Relaxed structures from a DFT study of SiH3(NMe2) adsorbed on β-Si3N4(0001) with 6.0 OH and 6.0 NH per nm²

They can include metastable forms and reference structures, such as a clean host or a free molecule. Learned potentials proposed many of the starting structures, and made any amorphous part.

A slab (C2H45N61O9Si46), relaxed in r2SCAN+rVV10 with the first 60 atoms held:
163
Lattice="13.1581 0 0 -6.5791 11.3953 0 0 0 29" pbc="T T F"
H 10.907 0.976 5
H 6.859 1.361 5
H 1.971 1.461 5
H 4.328 4.775 5
H 0.28 5.159 5
H 8.55 5.26 5
H -2.251 8.573 5
H 6.859 8.957 5
H 1.971 9.058 5
H 4.546 1.866 5.36
H -0.657 2.727 5.36
H 9.268 3.005 5.359
H -2.033 5.664 5.36
H 5.922 6.525 5.36
H 2.689 6.803 5.359
H 4.546 9.463 5.36
H -0.657 10.323 5.36
H -3.89 10.602 5.359
N 8.772 0 6.197
Si 10.487 0.212 6.197
Si 7.731 1.379 6.197
Si 1.52 2.207 6.197
N -0.203 2.392 6.197
N 4.609 2.426 6.197
N 8.752 2.779 6.197
N 2.193 3.798 6.197
Si 3.908 4.011 6.197
Si 1.152 5.177 6.197
Si 8.099 6.006 6.197
N -1.97 6.225 6.197
N 6.376 6.191 6.197
N 2.173 6.577 6.197
N -4.386 7.597 6.197
Si -2.672 7.809 6.197
Si 7.731 8.975 6.197
Si 1.52 9.804 6.197
N -0.203 9.989 6.197
N 4.609 10.023 6.197
N -4.406 10.375 6.197
N 4.386 0 7.649
N 10.985 1.02 7.649
N 1.97 1.372 7.649
N 6.782 1.406 7.649
Si 5.059 1.591 7.649
Si -1.152 2.42 7.649
Si 9.251 3.586 7.649
N -2.193 3.799 7.649
N 4.406 4.818 7.649
N 0.203 5.205 7.649
N 8.549 5.171 7.649
Si -1.52 5.389 7.649
Si 5.427 6.218 7.649
Si 2.672 7.384 7.649
N 4.386 7.597 7.649
N -2.173 8.617 7.649
N 1.97 8.969 7.649
N 6.782 9.003 7.649
Si 5.059 9.188 7.649
Si -1.152 10.017 7.649
Si -3.908 11.183 7.649
Si 10.493 0.2 9.102
Si 7.738 1.384 9.097
Si 1.5 2.21 9.098
N -0.224 2.398 9.102
N 4.613 2.408 9.1
N 8.759 2.79 9.099
N 2.193 3.799 9.123
Si 3.914 3.996 9.099
Si 1.161 5.189 9.098
Si 8.089 6.011 9.1
N -1.964 6.212 9.097
N 6.361 6.194 9.102
N 2.19 6.587 9.099
N -4.386 7.603 9.119
Si -2.666 7.798 9.096
Si 7.738 8.99 9.097
Si 1.506 9.805 9.099
N -0.221 9.99 9.099
N 4.612 10.005 9.099
N -4.396 10.391 9.101
N 2.195 11.392 9.117
N 6.792 1.383 10.539
N 0.22 5.231 10.549
N -2.163 8.595 10.547
N 1.94 8.966 10.549
N 6.796 9.03 10.549
N 10.993 0.995 10.554
N 1.938 1.379 10.551
Si 5.081 1.582 10.56
Si -1.174 2.409 10.567
Si 9.236 3.602 10.566
N 4.419 4.792 10.551
N 8.543 5.191 10.551
Si -1.503 5.385 10.557
Si 5.421 6.201 10.567
Si 2.669 7.4 10.562
Si 5.073 9.188 10.564
Si -1.164 10.006 10.561
Si -3.917 11.206 10.562
N -2.197 3.804 10.653
N 4.391 7.594 10.667
N -2.198 11.393 10.663
N 8.708 2.729 11.923
Si 10.461 0.237 12.031
Si 7.728 1.355 12.011
Si 1.53 2.22 12.018
N -0.172 2.425 11.969
N 4.567 2.441 11.964
Si 3.891 4.016 12.015
Si 1.151 5.158 12.016
Si 8.13 6.007 12.02
N -2.011 6.244 11.967
N 6.421 6.215 11.98
N 2.185 6.528 11.969
Si -2.69 7.822 12.008
Si 7.729 8.965 12.009
Si 1.534 9.808 12.017
N -0.173 10.008 11.975
N 4.559 10.044 11.967
N -4.404 10.34 11.973
N -4.389 7.61 12.145
N 2.186 11.386 12.147
N 2.192 3.8 12.153
H 4.115 1.818 12.632
H -0.489 3.125 12.639
H -2.508 5.616 12.601
H 2.96 6.429 12.625
H 6.12 6.948 12.622
H 4.085 9.423 12.624
H -3.626 10.239 12.625
H -0.465 10.741 12.623
H 9.055 3.101 12.799
H 1.867 0.435 13.227
H 5.272 5.211 13.202
H -0.582 5.759 13.188
H 1.873 8.017 13.223
H -1.31 9.014 13.209
H 6 9.555 13.212
O 6.753 1.318 13.323
O 2.049 1.384 13.322
H 11.857 1.374 13.263
H 6.048 1.982 13.26
O 4.361 4.885 13.315
O 0.16 5.142 13.315
O 8.704 5.147 13.273
O -2.22 8.683 13.318
O 6.744 8.934 13.317
O 2.051 8.967 13.319
O 10.949 1.048 13.353
H 8.568 5.529 14.209
H 5.93 6.539 15.227
H 8.064 8.031 15.331
H -3.394 7.558 15.351
H 6.5 4.228 15.802
N 8.409 5.998 15.768
C 8.801 7.412 15.846
H -2.788 5.26 15.935
Si 6.726 5.658 16.112
H 9.101 4.079 16.293
C 9.395 5.123 16.411
H -4.268 7.752 16.885
H 9.506 5.34 17.48
H 6.37 5.931 17.53

A slab (C2H45N61O9Si46), relaxed in r2SCAN+rVV10 with the first 60 atoms held:
163
Lattice="13.1581 0 0 -6.5791 11.3953 0 0 0 29" pbc="T T F"
H 10.907 0.976 5
H 6.859 1.361 5
H 1.971 1.461 5
H 4.328 4.775 5
H 0.28 5.159 5
H 8.55 5.26 5
H -2.251 8.573 5
H 6.859 8.957 5
H 1.971 9.058 5
H 4.546 1.866 5.36
H -0.657 2.727 5.36
H 9.268 3.005 5.359
H -2.033 5.664 5.36
H 5.922 6.525 5.36
H 2.689 6.803 5.359
H 4.546 9.463 5.36
H -0.657 10.323 5.36
H -3.89 10.602 5.359
N 8.772 0 6.197
Si 10.487 0.212 6.197
Si 7.731 1.379 6.197
Si 1.52 2.207 6.197
N -0.203 2.392 6.197
N 4.609 2.426 6.197
N 8.752 2.779 6.197
N 2.193 3.798 6.197
Si 3.908 4.011 6.197
Si 1.152 5.177 6.197
Si 8.099 6.006 6.197
N -1.97 6.225 6.197
N 6.376 6.191 6.197
N 2.173 6.577 6.197
N -4.386 7.597 6.197
Si -2.672 7.809 6.197
Si 7.731 8.975 6.197
Si 1.52 9.804 6.197
N -0.203 9.989 6.197
N 4.609 10.023 6.197
N -4.406 10.375 6.197
N 4.386 0 7.649
N 10.985 1.02 7.649
N 1.97 1.372 7.649
N 6.782 1.406 7.649
Si 5.059 1.591 7.649
Si -1.152 2.42 7.649
Si 9.251 3.586 7.649
N -2.193 3.799 7.649
N 4.406 4.818 7.649
N 0.203 5.205 7.649
N 8.549 5.171 7.649
Si -1.52 5.389 7.649
Si 5.427 6.218 7.649
Si 2.672 7.384 7.649
N 4.386 7.597 7.649
N -2.173 8.617 7.649
N 1.97 8.969 7.649
N 6.782 9.003 7.649
Si 5.059 9.188 7.649
Si -1.152 10.017 7.649
Si -3.908 11.183 7.649
Si 10.495 0.199 9.097
Si 7.74 1.385 9.101
Si 1.505 2.207 9.102
N -0.221 2.397 9.099
N 4.615 2.414 9.1
N 8.764 2.789 9.101
N 2.188 3.798 9.117
Si 3.908 4.001 9.097
Si 1.159 5.189 9.099
Si 8.082 6.007 9.099
N -1.97 6.205 9.099
N 6.357 6.196 9.1
N 2.182 6.592 9.099
N -4.387 7.597 9.123
Si -2.666 7.795 9.098
Si 7.742 8.991 9.099
Si 1.506 9.805 9.096
N -0.218 9.989 9.097
N 4.617 10.007 9.101
N -4.391 10.39 9.102
N 2.197 11.393 9.12
N 10.999 0.996 10.549
N 4.38 4.822 10.538
N 0.216 5.232 10.55
N 1.946 8.973 10.548
N 1.945 1.377 10.555
N 6.804 1.404 10.553
Si 5.081 1.595 10.567
Si -1.159 2.408 10.564
Si 9.239 3.6 10.565
N 8.518 5.172 10.551
Si -1.505 5.384 10.562
Si 5.407 6.205 10.559
Si 2.667 7.401 10.562
N -2.161 8.588 10.55
N 6.803 9.027 10.552
Si 5.084 9.186 10.562
Si -1.165 10.002 10.557
Si -3.906 11.207 10.567
N 4.394 -0.001 10.654
N 10.961 3.796 10.666
N 4.386 7.603 10.663
N 4.587 2.489 11.923
Si 10.477 0.221 12.011
Si 7.716 1.354 12.024
Si 1.554 2.217 12.031
N -0.16 2.425 11.966
N 8.754 2.728 11.978
Si 3.888 4.025 12.011
Si 1.147 5.163 12.018
Si 8.108 6.014 12.016
N -2.019 6.238 11.97
N 6.407 6.219 11.964
N 2.174 6.542 11.976
Si -2.691 7.818 12.016
Si 7.736 8.959 12.018
Si 1.54 9.814 12.009
N -0.165 10.01 11.966
N 4.576 10.041 11.972
N -4.393 10.329 11.969
N 2.188 3.809 12.147
N 8.77 7.594 12.154
N 2.203 11.393 12.153
H 9.541 2.621 12.617
H -0.461 3.147 12.622
H -2.492 5.616 12.625
H 2.955 6.428 12.623
H 6.095 6.924 12.631
H 4.102 9.417 12.625
H -3.631 10.257 12.642
H -0.472 10.749 12.599
H 4.743 2.006 12.8
H 11.855 1.425 13.204
H 8.442 4.215 13.191
H -0.574 5.766 13.222
H 1.885 8.026 13.217
H -1.308 9.006 13.219
H 6.022 9.564 13.229
H 1.837 0.44 13.267
O 10.946 1.093 13.314
O 6.684 1.31 13.276
O 4.343 4.888 13.322
O 0.16 5.136 13.319
H 5.269 5.17 13.256
O 8.62 5.165 13.315
O -2.22 8.681 13.32
O 6.752 8.929 13.322
O 2.059 8.979 13.318
O 2.01 1.389 13.354
H 6.998 0.981 14.188
H -0.159 9.57 15.249
H 2.235 10.562 15.336
H 9.35 0.848 15.361
N 7.296 0.569 15.743
H -1.806 11.329 15.685
C 8.692 0.123 15.847
H 7.744 2.616 15.921
Si -0.5 10.749 16.076
H 6.058 2.196 16.253
C 7.091 1.871 16.386
H 9.007 0.015 16.892
H 7.319 1.841 17.459
H -0.533 10.362 17.512

A slab (C2H45N61O9Si46), relaxed in r2SCAN+rVV10 with the first 60 atoms held:
163
Lattice="13.1581 0 0 -6.5791 11.3953 0 0 0 29" pbc="T T F"
H 10.907 0.976 5
H 6.859 1.361 5
H 1.971 1.461 5
H 4.328 4.775 5
H 0.28 5.159 5
H 8.55 5.26 5
H -2.251 8.573 5
H 6.859 8.957 5
H 1.971 9.058 5
H 4.546 1.866 5.36
H -0.657 2.727 5.36
H 9.268 3.005 5.359
H -2.033 5.664 5.36
H 5.922 6.525 5.36
H 2.689 6.803 5.359
H 4.546 9.463 5.36
H -0.657 10.323 5.36
H -3.89 10.602 5.359
N 8.772 0 6.197
Si 10.487 0.212 6.197
Si 7.731 1.379 6.197
Si 1.52 2.207 6.197
N -0.203 2.392 6.197
N 4.609 2.426 6.197
N 8.752 2.779 6.197
N 2.193 3.798 6.197
Si 3.908 4.011 6.197
Si 1.152 5.177 6.197
Si 8.099 6.006 6.197
N -1.97 6.225 6.197
N 6.376 6.191 6.197
N 2.173 6.577 6.197
N -4.386 7.597 6.197
Si -2.672 7.809 6.197
Si 7.731 8.975 6.197
Si 1.52 9.804 6.197
N -0.203 9.989 6.197
N 4.609 10.023 6.197
N -4.406 10.375 6.197
N 4.386 0 7.649
N 10.985 1.02 7.649
N 1.97 1.372 7.649
N 6.782 1.406 7.649
Si 5.059 1.591 7.649
Si -1.152 2.42 7.649
Si 9.251 3.586 7.649
N -2.193 3.799 7.649
N 4.406 4.818 7.649
N 0.203 5.205 7.649
N 8.549 5.171 7.649
Si -1.52 5.389 7.649
Si 5.427 6.218 7.649
Si 2.672 7.384 7.649
N 4.386 7.597 7.649
N -2.173 8.617 7.649
N 1.97 8.969 7.649
N 6.782 9.003 7.649
Si 5.059 9.188 7.649
Si -1.152 10.017 7.649
Si -3.908 11.183 7.649
N 8.774 0.004 9.117
Si 10.493 0.2 9.099
Si 7.738 1.391 9.102
Si 1.504 2.21 9.098
N -0.221 2.401 9.099
N 4.614 2.406 9.102
N 8.766 2.791 9.099
N 2.193 3.799 9.123
Si 3.915 3.993 9.099
Si 1.16 5.19 9.099
Si 8.082 6.005 9.098
N -1.966 6.21 9.101
N 6.357 6.192 9.101
N 2.187 6.589 9.1
N 8.767 7.595 9.121
Si -2.67 7.798 9.101
Si 7.738 8.986 9.096
Si 1.511 9.808 9.097
N -0.217 9.99 9.1
N 4.617 10.008 9.099
N -4.398 10.388 9.096
N 11.002 0.995 10.55
N 1.938 1.374 10.55
N 8.52 5.171 10.549
N 1.988 8.989 10.538
N 6.797 9.023 10.548
N 6.799 1.425 10.554
Si 5.08 1.577 10.566
Si -1.165 2.41 10.562
Si 9.243 3.599 10.564
N 4.416 4.788 10.552
N 0.219 5.23 10.552
Si -1.502 5.393 10.567
Si 5.413 6.198 10.563
Si 2.67 7.408 10.559
N -2.187 8.6 10.552
Si 5.075 9.183 10.561
Si -1.159 9.995 10.565
Si -3.913 11.201 10.555
N -2.194 3.804 10.666
N 4.391 7.593 10.663
N -2.197 11.389 10.652
N -0.138 9.975 11.921
Si 10.476 0.223 12.017
Si 7.722 1.343 12.03
Si 1.535 2.217 12.017
N -0.168 2.429 11.97
N 4.563 2.437 11.969
N 8.76 2.722 11.965
Si 3.89 4.014 12.019
Si 1.154 5.162 12.017
Si 8.111 6.01 12.013
N 6.408 6.213 11.973
N -2.014 6.251 11.978
N 2.183 6.534 11.963
Si -2.685 7.836 12.025
Si 7.73 8.954 12.009
Si 1.541 9.813 12.01
N 4.576 10.038 11.975
N -4.401 10.332 11.966
N 2.204 11.393 12.147
N 2.191 3.798 12.155
N 8.765 7.591 12.158
H 4.116 1.812 12.638
H 9.534 2.625 12.623
H -0.47 3.149 12.626
H -2.495 5.624 12.624
H 2.949 6.452 12.631
H 6.103 6.931 12.629
H 4.084 9.419 12.621
H -3.6 10.215 12.589
H -0.638 10.061 12.799
H 1.883 0.41 13.175
H 11.858 1.413 13.222
H 8.463 4.212 13.202
H 5.271 5.194 13.232
H -0.565 5.774 13.208
H 5.998 9.557 13.192
O 10.947 1.089 13.319
O 2.043 1.362 13.314
H 6.04 1.989 13.261
O 4.356 4.88 13.323
O 0.166 5.141 13.317
O 8.632 5.165 13.312
H 1.842 8.043 13.254
O -2.209 8.759 13.273
O 6.745 8.942 13.316
O 2.059 8.986 13.322
O 6.774 1.363 13.353
H -2.654 8.646 14.184
H -4.914 9.809 15.22
H -3.427 10.782 15.24
H 7.895 7.223 15.416
N -3.165 8.751 15.725
C -3.972 9.977 15.743
H -3.082 6.157 15.825
H -1.313 9.743 15.864
Si -3.996 7.269 16.171
H -1.276 8.038 16.328
C -1.867 8.954 16.38
H -4.189 10.314 16.765
H -1.979 9.242 17.432
H 8.886 7.238 17.634

A slab (C2H45N61O9Si46), relaxed in r2SCAN+rVV10 with the first 60 atoms held:
163
Lattice="13.1581 0 0 -6.5791 11.3953 0 0 0 29" pbc="T T F"
H 10.907 0.976 5
H 6.859 1.361 5
H 1.971 1.461 5
H 4.328 4.775 5
H 0.28 5.159 5
H 8.55 5.26 5
H -2.251 8.573 5
H 6.859 8.957 5
H 1.971 9.058 5
H 4.546 1.866 5.36
H -0.657 2.727 5.36
H 9.268 3.005 5.359
H -2.033 5.664 5.36
H 5.922 6.525 5.36
H 2.689 6.803 5.359
H 4.546 9.463 5.36
H -0.657 10.323 5.36
H -3.89 10.602 5.359
N 8.772 0 6.197
Si 10.487 0.212 6.197
Si 7.731 1.379 6.197
Si 1.52 2.207 6.197
N -0.203 2.392 6.197
N 4.609 2.426 6.197
N 8.752 2.779 6.197
N 2.193 3.798 6.197
Si 3.908 4.011 6.197
Si 1.152 5.177 6.197
Si 8.099 6.006 6.197
N -1.97 6.225 6.197
N 6.376 6.191 6.197
N 2.173 6.577 6.197
N -4.386 7.597 6.197
Si -2.672 7.809 6.197
Si 7.731 8.975 6.197
Si 1.52 9.804 6.197
N -0.203 9.989 6.197
N 4.609 10.023 6.197
N -4.406 10.375 6.197
N 4.386 0 7.649
N 10.985 1.02 7.649
N 1.97 1.372 7.649
N 6.782 1.406 7.649
Si 5.059 1.591 7.649
Si -1.152 2.42 7.649
Si 9.251 3.586 7.649
N -2.193 3.799 7.649
N 4.406 4.818 7.649
N 0.203 5.205 7.649
N 8.549 5.171 7.649
Si -1.52 5.389 7.649
Si 5.427 6.218 7.649
Si 2.672 7.384 7.649
N 4.386 7.597 7.649
N -2.173 8.617 7.649
N 1.97 8.969 7.649
N 6.782 9.003 7.649
Si 5.059 9.188 7.649
Si -1.152 10.017 7.649
Si -3.908 11.183 7.649
N 8.772 0 9.121
Si 10.492 0.198 9.098
Si 7.739 1.39 9.098
Si 1.505 2.209 9.1
N -0.22 2.396 9.099
N 4.614 2.409 9.1
N 8.765 2.79 9.097
N 2.193 3.798 9.12
Si 3.914 3.996 9.099
Si 1.162 5.19 9.098
Si 8.083 6.008 9.098
N -1.966 6.208 9.098
N 6.357 6.195 9.101
N 2.187 6.59 9.101
N -4.387 7.597 9.119
Si -2.666 7.796 9.098
Si 7.74 8.989 9.099
Si 1.504 9.806 9.099
N -0.221 9.993 9.101
N 4.614 10.005 9.101
N -4.395 10.389 9.101
N 0.222 5.229 10.549
N 8.52 5.173 10.547
N 10.995 0.993 10.55
N 1.941 1.377 10.554
N 6.801 1.43 10.551
Si 5.078 1.586 10.564
Si -1.166 2.404 10.56
Si 9.247 3.606 10.557
N 4.414 4.791 10.551
Si -1.499 5.384 10.559
Si 5.413 6.202 10.565
Si 2.665 7.405 10.564
N -2.164 8.59 10.551
N 1.942 8.975 10.552
N 6.801 9.025 10.551
Si 5.08 9.184 10.565
Si -1.166 10.002 10.565
Si -3.914 11.202 10.565
N 4.385 0 10.652
N -2.191 3.799 10.653
N 4.386 7.597 10.664
Si 10.47 0.222 12.018
Si 7.737 1.366 12.015
Si 1.53 2.219 12.02
N -0.173 2.425 11.967
N 4.566 2.441 11.97
N 8.772 2.733 11.961
Si 3.888 4.016 12.019
Si 1.151 5.16 12.017
Si 8.114 6.013 12.016
N -2.015 6.234 11.964
N 6.411 6.215 11.971
N 2.18 6.534 11.972
Si -2.689 7.811 12.014
Si 7.735 8.957 12.018
Si 1.531 9.817 12.019
N -0.17 10.015 11.97
N 4.567 10.041 11.97
N -4.399 10.331 11.97
N 2.19 3.8 12.145
N 8.771 7.593 12.143
N 8.771 0.001 12.153
H 4.13 1.81 12.645
H 9.541 2.644 12.624
H -0.48 3.135 12.63
H -2.479 5.613 12.626
H 2.953 6.435 12.63
H 6.107 6.927 12.634
H 4.105 9.419 12.634
H -3.638 10.275 12.648
H -0.507 10.684 12.663
H 6.025 1.992 13.224
H 8.45 4.232 13.244
H -0.561 5.762 13.239
H 1.876 8.028 13.23
H 1.856 0.447 13.271
O 10.928 1.089 13.323
O 2.027 1.4 13.339
O 6.771 1.377 13.327
H 11.845 1.398 13.253
O 4.344 4.887 13.322
O 0.169 5.127 13.32
H 5.262 5.193 13.254
O 8.639 5.181 13.318
O -2.228 8.648 13.333
O 6.754 8.914 13.322
H -1.313 8.967 13.282
O 2.057 8.979 13.319
H 6.031 9.558 13.256
H -2.183 11.39 13.723
Si -1.996 11.322 15.211
H 1.435 10.557 15.351
H -0.015 8.412 15.456
H 4.729 1.337 15.65
N -0.644 10.414 15.717
H -3.243 10.704 15.73
H 7.218 0.683 15.764
H -1.711 8.615 15.92
C 0.657 11.011 15.976
C -0.706 9.008 16.068
H 0.939 10.867 17.027
H -0.424 8.859 17.118

A slab (H36N60O9Si45), relaxed in r2SCAN+rVV10 with the first 60 atoms held:
150
Lattice="13.1581 0 0 -6.5791 11.3953 0 0 0 25" pbc="T T F"
H 10.907 0.976 5
H 6.859 1.361 5
H 1.971 1.461 5
H 4.328 4.775 5
H 0.28 5.159 5
H 8.55 5.26 5
H -2.251 8.573 5
H 6.859 8.957 5
H 1.971 9.058 5
H 4.546 1.866 5.36
H -0.657 2.727 5.36
H 9.268 3.005 5.359
H -2.033 5.664 5.36
H 5.922 6.525 5.36
H 2.689 6.803 5.359
H 4.546 9.463 5.36
H -0.657 10.323 5.36
H -3.89 10.602 5.359
N 8.772 0 6.197
Si 10.487 0.212 6.197
Si 7.731 1.379 6.197
Si 1.52 2.207 6.197
N -0.203 2.392 6.197
N 4.609 2.426 6.197
N 8.752 2.779 6.197
N 2.193 3.798 6.197
Si 3.908 4.011 6.197
Si 1.152 5.177 6.197
Si 8.099 6.006 6.197
N -1.97 6.225 6.197
N 6.376 6.191 6.197
N 2.173 6.577 6.197
N -4.386 7.597 6.197
Si -2.672 7.809 6.197
Si 7.731 8.975 6.197
Si 1.52 9.804 6.197
N -0.203 9.989 6.197
N 4.609 10.023 6.197
N -4.406 10.375 6.197
N 4.386 0 7.649
N 10.985 1.02 7.649
N 1.97 1.372 7.649
N 6.782 1.406 7.649
Si 5.059 1.591 7.649
Si -1.152 2.42 7.649
Si 9.251 3.586 7.649
N -2.193 3.799 7.649
N 4.406 4.818 7.649
N 0.203 5.205 7.649
N 8.549 5.171 7.649
Si -1.52 5.389 7.649
Si 5.427 6.218 7.649
Si 2.672 7.384 7.649
N 4.386 7.597 7.649
N -2.173 8.617 7.649
N 1.97 8.969 7.649
N 6.782 9.003 7.649
Si 5.059 9.188 7.649
Si -1.152 10.017 7.649
Si -3.908 11.183 7.649
Si 10.493 0.2 9.101
Si 7.738 1.385 9.098
Si 1.501 2.21 9.098
N -0.224 2.399 9.102
N 4.614 2.408 9.1
N 8.759 2.792 9.101
N 2.193 3.798 9.12
Si 3.914 3.995 9.098
Si 1.162 5.189 9.097
Si 8.088 6.011 9.099
N -1.965 6.21 9.097
N 6.361 6.194 9.102
N 2.189 6.588 9.099
N -4.386 7.601 9.121
Si -2.666 7.798 9.096
Si 7.738 8.991 9.098
Si 1.505 9.806 9.098
N -0.221 9.99 9.099
N 4.613 10.006 9.099
N -4.395 10.39 9.101
N 2.195 11.393 9.116
N 6.793 1.392 10.54
N 4.417 4.793 10.549
N 0.221 5.229 10.548
N -2.166 8.596 10.547
N 1.941 8.969 10.549
N 6.796 9.028 10.549
N 10.992 0.997 10.552
N 1.94 1.379 10.55
Si 5.081 1.583 10.562
Si -1.172 2.408 10.567
Si 9.238 3.599 10.568
N 8.54 5.188 10.556
Si -1.5 5.385 10.557
Si 5.415 6.202 10.563
Si 2.666 7.402 10.563
Si 5.073 9.189 10.565
Si -1.164 10.006 10.563
Si -3.917 11.206 10.563
N 4.382 -0.001 10.663
N -2.196 3.804 10.659
N 4.388 7.596 10.665
N 8.707 2.734 11.931
Si 10.461 0.237 12.027
Si 7.726 1.356 12.013
Si 1.533 2.22 12.018
N -0.169 2.422 11.968
N 4.569 2.444 11.963
Si 3.891 4.017 12.015
Si 1.152 5.157 12.015
Si 8.119 6.022 12.005
N -2.01 6.25 11.961
N 6.416 6.218 11.975
N 2.18 6.53 11.969
Si -2.689 7.826 12.009
Si 7.726 8.969 12.013
Si 1.535 9.81 12.017
N -0.172 10.007 11.974
N 4.561 10.047 11.967
N -4.406 10.34 11.972
N 2.193 3.8 12.146
N -4.39 7.609 12.148
N 2.186 11.389 12.141
H 4.126 1.822 12.638
H -0.488 3.114 12.645
H -2.463 5.614 12.615
H 2.95 6.437 12.631
H 6.11 6.946 12.62
H 4.096 9.428 12.63
H -3.637 10.251 12.635
H -0.47 10.728 12.631
H 9.153 3.012 12.797
H 5.274 5.189 13.229
H -0.547 5.779 13.239
H 1.867 8.028 13.243
H -1.319 8.997 13.249
H 6.013 9.553 13.247
H 1.857 0.446 13.258
O 10.936 1.058 13.348
O 6.754 1.304 13.325
O 2.054 1.394 13.326
H 11.853 1.363 13.283
H 6.062 1.981 13.291
O 4.355 4.887 13.317
O 0.17 5.13 13.319
O 8.665 5.157 13.3
O -2.234 8.68 13.325
O 6.747 8.92 13.321
O 2.057 8.977 13.32
H 8.696 5.663 14.118
